Relaxed crystal structures

PdBe (P213), relaxed in r2SCAN:
{"group": "P2_13", "cell": {"a": 4.516}, "sites": [["Pd", "4a", 0.1523, 0.1523, 0.1523], ["Be", "4a", 0.8446, 0.8446, 0.8446]]}

Pd3Be (I-42m), relaxed in r2SCAN:
{"group": "I-42m", "cell": {"a": 9.432, "c": 4.71}, "sites": [["Pd", "8f", 0.3577, 0, 0], ["Pd", "8i", 0.096, 0.096, 0.2399], ["Pd", "8i", 0.2007, 0.2007, 0.7274], ["Be", "8g", 0.2913, 0, 0.5]]}

PdBe5 (P63mc), relaxed in r2SCAN:
{"group": "P6_3mc", "cell": {"a": 4.243, "c": 6.835}, "sites": [["Pd", "2b", "1/3", "2/3", 0.0625], ["Be", "2b", "1/3", "2/3", 0.4439], ["Be", "2a", 0, 0, 0.0038], ["Be", "6c", 0.8327, 0.1673, 0.2533]]}

Pd2Be11 (R3m), relaxed in r2SCAN:
{"group": "R3m", "cell": {"a": 4.198, "c": 22.823}, "sites": [["Pd", "3a", 0, 0, 0.346], ["Be", "3a", 0, 0, 0.643], ["Pd", "3a", 0, 0, 0.8283], ["Be", "3a", 0, 0, 0.1631], ["Be", "3a", 0, 0, 0.4487], ["Be", "3a", 0, 0, 0.5422], ["Be", "3a", 0, 0, -0.0041], ["Be", "9b", 0.8333, 0.1667, 0.2524], ["Be", "9b", 0.167, 0.833, 0.7385]]}

Pd6Be (I222), relaxed in r2SCAN:
{"group": "I222", "cell": {"a": 9.425, "b": 9.216, "c": 4.642}, "sites": [["Pd", "4e", 0.3607, 0, 0], ["Pd", "4g", 0, 0.3566, 0], ["Pd", "8k", 0.0975, 0.0963, 0.2401], ["Pd", "8k", 0.1979, 0.2023, 0.7256], ["Be", "4f", 0.2942, 0, 0.5]]}

Pd7Be (R3), relaxed in r2SCAN:
{"group": "R3", "cell": {"a": 6.911, "c": 16.634}, "sites": [["Be", "3a", 0, 0, 0], ["Be", "3a", 0, 0, 0.2162], ["Pd", "3a", 0, 0, 0.4079], ["Pd", "3a", 0, 0, 0.5679], ["Pd", "9b", 0.411, 0.0964, 0.0292], ["Pd", "9b", 0.6217, 0.9174, 0.9564], ["Pd", "9b", 0.2072, 0.2552, 0.1223], ["Pd", "9b", 0.7961, 0.7495, 0.8562]]}

Pd7Be (R3), relaxed in PBEsol:
{"group": "R3", "cell": {"a": 6.86, "c": 16.486}, "sites": [["Be", "3a", 0, 0, 0], ["Be", "3a", 0, 0, 0.2185], ["Pd", "3a", 0, 0, 0.4084], ["Pd", "3a", 0, 0, 0.5692], ["Pd", "9b", 0.4124, 0.096, 0.0308], ["Pd", "9b", 0.6246, 0.9197, 0.958], ["Pd", "9b", 0.2082, 0.2559, 0.1238], ["Pd", "9b", 0.7953, 0.7491, 0.8574]]}

Pd7Be (R32), relaxed in r2SCAN:
{"group": "R32", "cell": {"a": 6.956, "c": 16.255}, "sites": [["Pd", "6c", 0, 0, 0.2205], ["Pd", "9d", 0.5852, 0, 0], ["Pd", "9e", 0.7645, 0, 0.5], ["Pd", "18f", 0.0276, 0.2448, 0.9187], ["Be", "6c", 0, 0, 0.3954]]}

Pd7Be (R3), relaxed in r2SCAN:
{"group": "R3", "cell": {"a": 6.978, "c": 16.4}, "sites": [["Pd", "3a", 0, 0, 0.222], ["Pd", "3a", 0, 0, 0.786], ["Pd", "9b", 0.594, 0.0144, 0.0004], ["Pd", "9b", 0.7645, -0.0073, 0.5], ["Pd", "9b", 0.0294, 0.2576, 0.9191], ["Pd", "9b", 0.2565, 0.0235, 0.0867], ["Be", "3a", 0, 0, 0.3864], ["Be", "3a", 0, 0, 0.0031]]}
